Relaxed structures: P-3m1 AgScSe2(10-12) on R-3m RbTbS2(10-14)

3 cells of AgScSe2(10-12) on 3 of RbTbS2(10-14), with [4-2-2-3] along [3-2-1-1]; the film is strained by +3.7% and −4.3% in the plane and +1.1% along its normal. The learned potential PET-MAD placed the film on the substrate, for up to three pairs of terminations. DFT then relaxed up to 6 Å on each side of the interface, with the rest of the substrate held and the rest of the film rigid, and the same atoms of each slab alone.

The interface (30 Ag, 21 Rb, 42 S, 30 Sc, 60 Se and 21 Tb atoms), relaxed in r2SCAN+rVV10:
204
Lattice="4.062 8.9391 0 -8.1239 8.9391 0 0 0 57.6" pbc="T T F"
Rb -4.057 6.745 7.17
Rb 0.005 6.745 7.17
S -6.091 9.431 7.21
S -2.029 9.431 7.21
S 2.033 9.431 7.21
Rb -4.057 15.684 7.17
Tb -0.001 2.213 7.643
S -2.03 4.123 7.634
Tb -4.063 11.152 7.643
Tb -0.001 11.152 7.643
S -6.092 13.062 7.634
S -2.03 13.062 7.634
S 0 2.313 10.28
S -4.062 11.252 10.28
S 0 11.252 10.28
Tb -2.032 4.22 10.391
Rb -6.091 8.614 10.384
Rb -2.029 8.614 10.384
Rb 2.033 8.614 10.384
Tb -6.094 13.159 10.391
Tb -2.032 13.159 10.391
S -4.062 6.056 10.606
S 0 6.056 10.606
S -4.062 14.996 10.606
S -2.031 4.152 13.17
S -6.093 13.091 13.17
S -2.031 13.091 13.17
Rb 0 1.556 13.393
Tb -4.062 6.026 13.393
Tb 0 6.026 13.393
Rb -4.062 10.495 13.393
Rb 0 10.495 13.393
Tb -4.062 14.965 13.393
S -6.093 7.899 13.615
S -2.031 7.899 13.615
S 2.031 7.899 13.615
S -4.062 5.998 16.165
S 0 5.998 16.165
S -4.062 14.937 16.165
Rb -2.031 3.402 16.387
Tb -6.093 7.872 16.387
Tb -2.031 7.871 16.387
Tb 2.031 7.871 16.387
Rb -6.093 12.341 16.387
Rb -2.031 12.341 16.387
S 0 0.806 16.61
S -4.062 9.745 16.61
S 0 9.745 16.61
S -6.093 7.844 19.159
S -2.031 7.844 19.159
S 2.031 7.844 19.159
Tb 0 0.778 19.382
Rb -4.062 5.248 19.382
Rb 0 5.248 19.382
Tb -4.062 9.717 19.382
Tb 0 9.717 19.382
Rb -4.062 14.187 19.382
S -2.031 2.652 19.605
S -6.093 11.591 19.605
S -2.031 11.591 19.605
S -0.006 0.719 22.189
S -4.052 9.676 22.154
S -0.002 9.682 22.17
Rb -2.001 7.078 22.256
Tb -2.03 2.586 22.376
Rb -6.058 7.139 22.448
Rb 1.965 7.107 22.425
Tb -6.095 11.521 22.382
Tb -2.026 11.527 22.36
S -4.075 4.494 22.526
S 0.014 4.433 22.559
S -4.06 13.485 22.582
S -6.024 11.558 25.117
S -2.042 11.609 25.065
S -2.097 2.617 25.18
Tb -4.007 4.531 25.186
S -1.961 6.272 25.238
Tb -4.066 13.404 25.214
Tb -0.03 4.448 25.283
Rb 0.001 0.056 25.515
Rb -3.911 8.978 25.509
S 1.992 6.265 25.626
Rb -0.075 8.976 25.617
S -1.932 15.271 25.835
Ag 1.553 5.739 28.057
Se 0.024 3.437 28.37
Sc -5.531 6.497 28.391
Se -1.271 12.656 28.368
Se -2.828 6.213 28.474
Se -5.407 9.31 28.487
Se 1.511 9.778 28.504
Se -4.092 15.989 28.526
Sc -2.646 3.523 28.789
Ag -3.35 10.92 28.869
Sc 0.092 0.734 29.005
Ag -0.754 7.58 29.18
Ag -0.332 4.337 30.831
Se 1.148 6.758 30.813
Se -1.61 9.737 30.804
Se -4.325 12.765 30.8
Ag -3.196 7.325 30.871
Ag -5.688 10.321 30.896
Sc 1.082 9.51 31.107
Sc -1.629 12.533 31.059
Sc -4.254 15.453 31.078
Se -5.658 6.266 31.255
Se -2.903 3.317 31.375
Se -0.17 0.373 31.512
Se 0.814 3.756 33.198
Se -1.9 6.728 33.191
Se -4.59 9.694 33.214
Ag -1.245 1.99 33.47
Ag -3.953 4.969 33.47
Sc 0.787 6.458 33.469
Ag -6.661 7.949 33.47
Sc -1.921 9.438 33.469
Sc -4.629 12.418 33.469
Se 0.782 9.163 33.763
Se -1.926 12.143 33.763
Se -4.634 15.123 33.763
Se -2.288 3.722 35.555
Se -4.996 6.701 35.555
Se -7.704 9.681 35.555
Sc 0.413 3.447 35.85
Sc -2.295 6.427 35.85
Sc -5.003 9.407 35.85
Ag 2.444 7.918 35.851
Ag -0.264 10.898 35.851
Ag -2.972 13.878 35.851
Se 0.409 6.153 36.144
Se -2.299 9.132 36.144
Se -5.007 12.112 36.144
Se 1.401 9.65 37.936
Se -1.307 12.63 37.936
Se -4.015 15.61 37.936
Sc 0.039 0.437 38.23
Sc -2.668 3.417 38.23
Ag 2.07 4.908 38.231
Sc -5.377 6.396 38.23
Ag -0.638 7.887 38.231
Ag -3.346 10.867 38.231
Se 0.035 3.142 38.524
Se -2.673 6.122 38.524
Se -5.381 9.101 38.524
Se 1.027 6.639 40.317
Se -1.681 9.619 40.317
Se -4.389 12.599 40.317
Ag -1.011 4.877 40.612
Ag -3.719 7.856 40.612
Sc 1.02 9.345 40.611
Ag -6.427 10.836 40.612
Sc -1.688 12.325 40.611
Sc -4.396 15.305 40.611
Se 3.723 9.071 40.905
Se 1.015 12.05 40.905
Se -1.693 15.03 40.905
Se 0.654 3.629 42.697
Se -2.054 6.609 42.697
Se -4.762 9.588 42.697
Ag -1.385 1.866 42.993
Ag -4.093 4.846 42.993
Sc 0.646 6.334 42.992
Ag -6.801 7.826 42.993
Sc -2.062 9.314 42.992
Sc -4.77 12.294 42.992
Se 0.642 9.04 43.286
Se -2.066 12.019 43.286
Se -4.774 14.999 43.286
Se 0.28 0.618 45.078
Se -2.428 3.598 45.078
Se -5.136 6.578 45.078
Sc 0.273 3.324 45.372
Sc -2.435 6.304 45.372
Ag 2.303 7.795 45.373
Sc -5.143 9.283 45.372
Ag -0.405 10.774 45.373
Ag -3.113 13.754 45.373
Se 0.268 6.029 45.666
Se -2.44 9.009 45.666
Se -5.148 11.989 45.666
Se 1.253 9.501 47.44
Se -1.455 12.481 47.44
Se -4.163 15.461 47.44
Sc -0.092 0.297 47.79
Sc -2.8 3.277 47.79
Sc -5.508 6.257 47.79
Ag 1.896 4.805 47.943
Ag -0.812 7.785 47.943
Ag -3.52 10.765 47.943
Se -0.097 2.996 48.016
Se -2.805 5.976 48.016
Se -5.513 8.956 48.016
Ag -1.067 4.838 49.9
Ag -3.775 7.818 49.9
Ag -6.483 10.798 49.9
Sc 0.951 9.242 50.009
Sc -1.757 12.222 50.009
Sc -4.465 15.202 50.009
Se 0.948 6.528 50.127
Se -1.76 9.508 50.127
Se -4.468 12.488 50.127
Se 3.646 8.958 50.441
Se 0.938 11.938 50.441
Se -1.77 14.917 50.441

The strained slab of P-3m1 AgScSe2(10-12) alone (30 Ag, 30 Sc and 60 Se atoms), relaxed in r2SCAN+rVV10:
120
Lattice="4.062 8.9391 0 -8.1239 8.9391 0 0 0 35.84" pbc="T T F"
Se 0.002 3.262 6.872
Se -2.706 6.241 6.874
Se -5.413 9.222 6.875
Se 1.404 9.768 6.913
Se -1.304 12.748 6.913
Se -4.012 15.728 6.914
Sc 0.038 0.559 7.294
Sc -2.67 3.538 7.293
Sc -5.378 6.518 7.293
Ag 2.033 4.872 7.448
Ag -0.675 7.853 7.448
Ag -3.381 10.834 7.444
Ag -0.27 4.15 9.314
Se 1.088 6.761 9.32
Ag -2.979 7.134 9.314
Se -1.62 9.741 9.32
Ag -5.687 10.113 9.315
Se -4.328 12.721 9.319
Sc 1.092 9.492 9.553
Sc -1.616 12.472 9.553
Sc -4.323 15.451 9.553
Se -0.199 0.318 9.875
Se -2.907 3.298 9.874
Se -5.615 6.277 9.874
Se 0.806 3.73 11.697
Se -1.902 6.709 11.697
Se -4.61 9.689 11.697
Ag -1.254 1.968 11.964
Ag -3.962 4.948 11.964
Sc 0.777 6.437 11.963
Ag -6.67 7.928 11.964
Sc -1.931 9.417 11.963
Sc -4.639 12.396 11.963
Se 0.772 9.142 12.257
Se -1.936 12.122 12.257
Se -4.644 15.102 12.257
Se -2.297 3.7 14.05
Se -5.005 6.68 14.05
Se -7.713 9.66 14.05
Sc 0.403 3.426 14.344
Sc -2.305 6.406 14.344
Ag 2.434 7.897 14.345
Sc -5.013 9.386 14.344
Ag -0.274 10.877 14.345
Ag -2.982 13.857 14.345
Se 0.399 6.131 14.638
Se -2.309 9.111 14.638
Se -5.017 12.091 14.638
Se 1.391 9.629 16.43
Se -1.317 12.609 16.43
Se -4.025 15.588 16.43
Sc 0.03 0.416 16.724
Sc -2.678 3.396 16.724
Ag 2.06 4.886 16.726
Sc -5.386 6.375 16.724
Ag -0.648 7.866 16.726
Ag -3.356 10.846 16.726
Se 0.025 3.121 17.018
Se -2.683 6.101 17.018
Se -5.391 9.08 17.018
Se 1.017 6.618 18.811
Se -1.691 9.598 18.811
Se -4.399 12.578 18.811
Ag -1.021 4.856 19.106
Ag -3.729 7.835 19.106
Sc 1.01 9.324 19.105
Ag -6.437 10.815 19.106
Sc -1.698 12.304 19.105
Sc -4.406 15.284 19.105
Se 3.714 9.049 19.399
Se 1.006 12.029 19.399
Se -1.702 15.009 19.399
Se 0.644 3.608 21.191
Se -2.064 6.587 21.191
Se -4.772 9.567 21.191
Ag -1.395 1.845 21.487
Ag -4.103 4.825 21.487
Sc 0.636 6.313 21.486
Ag -6.811 7.804 21.487
Sc -2.071 9.293 21.486
Sc -4.779 12.273 21.486
Se 0.632 9.019 21.78
Se -2.076 11.998 21.78
Se -4.784 14.978 21.78
Se 0.27 0.597 23.572
Se -2.438 3.577 23.572
Se -5.146 6.557 23.572
Sc 0.263 3.303 23.866
Sc -2.445 6.282 23.866
Ag 2.294 7.774 23.867
Sc -5.153 9.262 23.866
Ag -0.414 10.753 23.867
Ag -3.122 13.733 23.867
Se 0.258 6.008 24.16
Se -2.45 8.988 24.16
Se -5.157 11.967 24.16
Se 1.243 9.48 25.934
Se -1.465 12.46 25.934
Se -4.173 15.44 25.934
Sc -0.102 0.276 26.284
Sc -2.81 3.256 26.284
Sc -5.518 6.236 26.284
Ag 1.886 4.784 26.436
Ag -0.822 7.764 26.436
Ag -3.53 10.744 26.436
Se -0.107 2.975 26.51
Se -2.815 5.955 26.51
Se -5.523 8.935 26.51
Ag -1.077 4.817 28.394
Ag -3.785 7.797 28.394
Ag -6.493 10.777 28.394
Sc 0.942 9.221 28.503
Sc -1.766 12.201 28.503
Sc -4.474 15.181 28.503
Se 0.938 6.507 28.621
Se -1.77 9.487 28.621
Se -4.478 12.466 28.621
Se 3.636 8.937 28.934
Se 0.928 11.917 28.934
Se -1.78 14.896 28.934
